Relaxed crystal structures

OsP4 (P21/c), relaxed in r2SCAN+rVV10:
{"group": "P2_1/c", "cell": {"a": 4.698, "b": 4.685, "c": 7.109, "beta": 99.64}, "sites": [["Os", "2a", 0, 0, 0], ["P", "4e", 0.216, 0.19, 0.7485], ["P", "4e", 0.378, 0.6519, 0.0889]]}

CsHgP (P63/mmc), relaxed in r2SCAN+rVV10:
{"group": "P6_3/mmc", "cell": {"a": 4.416, "c": 11.296}, "sites": [["Cs", "2a", 0, 0, 0], ["Hg", "2d", "1/3", "2/3", 0.75], ["P", "2c", "1/3", "2/3", 0.25]]}

AgAuP3 (C2/m), relaxed in r2SCAN+rVV10:
{"group": "C2/m", "cell": {"a": 5.808, "b": 14.783, "c": 4.69, "beta": 107.45}, "sites": [["Ag", "4f", 0.25, 0.25, 0.5], ["Au", "4g", 0, 0.3907, 0], ["P", "4i", 0.1849, 0, 0.4719], ["P", "8j", 0.1684, 0.1196, 0.1828]]}

Ag5Au3Hg4P8 (P2/m), relaxed in r2SCAN+rVV10:
{"group": "P2/m", "cell": {"a": 11.545, "b": 3.231, "c": 11.318, "beta": 89.57}, "sites": [["Ag", "1a", 0, 0, 0], ["Au", "1d", 0.5, 0, 0], ["Au", "1f", 0, 0.5, 0.5], ["Au", "1h", 0.5, 0.5, 0.5], ["Ag", "2m", 0.2509, 0, 0.229], ["Ag", "2n", 0.2489, 0.5, 0.7252], ["Hg", "2m", 0.2504, 0, 0.4845], ["Hg", "2n", 0.2472, 0.5, 0.983], ["P", "2m", 0.0444, 0, 0.2058], ["P", "2m", 0.4576, 0, 0.2031], ["P", "2n", 0.0422, 0.5, 0.7012], ["P", "2n", 0.4564, 0.5, 0.7031]]}

TlP (P21/c), relaxed in r2SCAN+rVV10:
{"group": "P2_1/c", "cell": {"a": 6.83, "b": 4.714, "c": 14.491, "beta": 114.51}, "sites": [["Tl", "4e", 0.1831, 0.3615, 0.3467], ["Tl", "4e", 0.2199, 0.6734, 0.0255], ["P", "4e", 0.459, 0.8116, 0.3288], ["P", "4e", 0.2914, 0.0597, 0.1905]]}

Ag5Au3Hg4P8 (Pmm2), relaxed in r2SCAN+rVV10:
{"group": "Pmm2", "cell": {"a": 11.2, "b": 3.225, "c": 11.67}, "sites": [["Ag", "2e", 0.2576, 0, 0], ["Ag", "2f", 0.2477, 0.5, 0.4997], ["Ag", "1a", 0, 0, 0.2226], ["Au", "1b", 0, 0.5, 0.7269], ["Au", "1c", 0.5, 0, 0.7719], ["Au", "1d", 0.5, 0.5, 0.2791], ["Hg", "1a", 0, 0, 0.4757], ["Hg", "1b", 0, 0.5, 0.9806], ["Hg", "1c", 0.5, 0, 0.5202], ["Hg", "1d", 0.5, 0.5, 0.0246], ["P", "2e", 0.2116, 0, 0.2014], ["P", "2f", 0.2072, 0.5, 0.7027], ["P", "2e", 0.2929, 0, 0.7964], ["P", "2f", 0.2928, 0.5, 0.2977]]}

Ag5Au3Hg4P8 (P2/m), relaxed in r2SCAN+rVV10:
{"group": "P2/m", "cell": {"a": 11.292, "b": 3.23, "c": 11.669, "beta": 94.82}, "sites": [["Ag", "1a", 0, 0, 0], ["Au", "1e", 0.5, 0.5, 0], ["Au", "1f", 0, 0.5, 0.5], ["Au", "1g", 0.5, 0, 0.5], ["Ag", "2m", 0.2591, 0, 0.2509], ["Ag", "2n", 0.7563, 0.5, 0.2483], ["Hg", "2m", 0.9908, 0, 0.26], ["Hg", "2n", 0.4903, 0.5, 0.2606], ["P", "2m", 0.2109, 0, 0.0458], ["P", "2n", 0.7061, 0.5, 0.0432], ["P", "2m", 0.293, 0, 0.4581], ["P", "2n", 0.7932, 0.5, 0.4555]]}
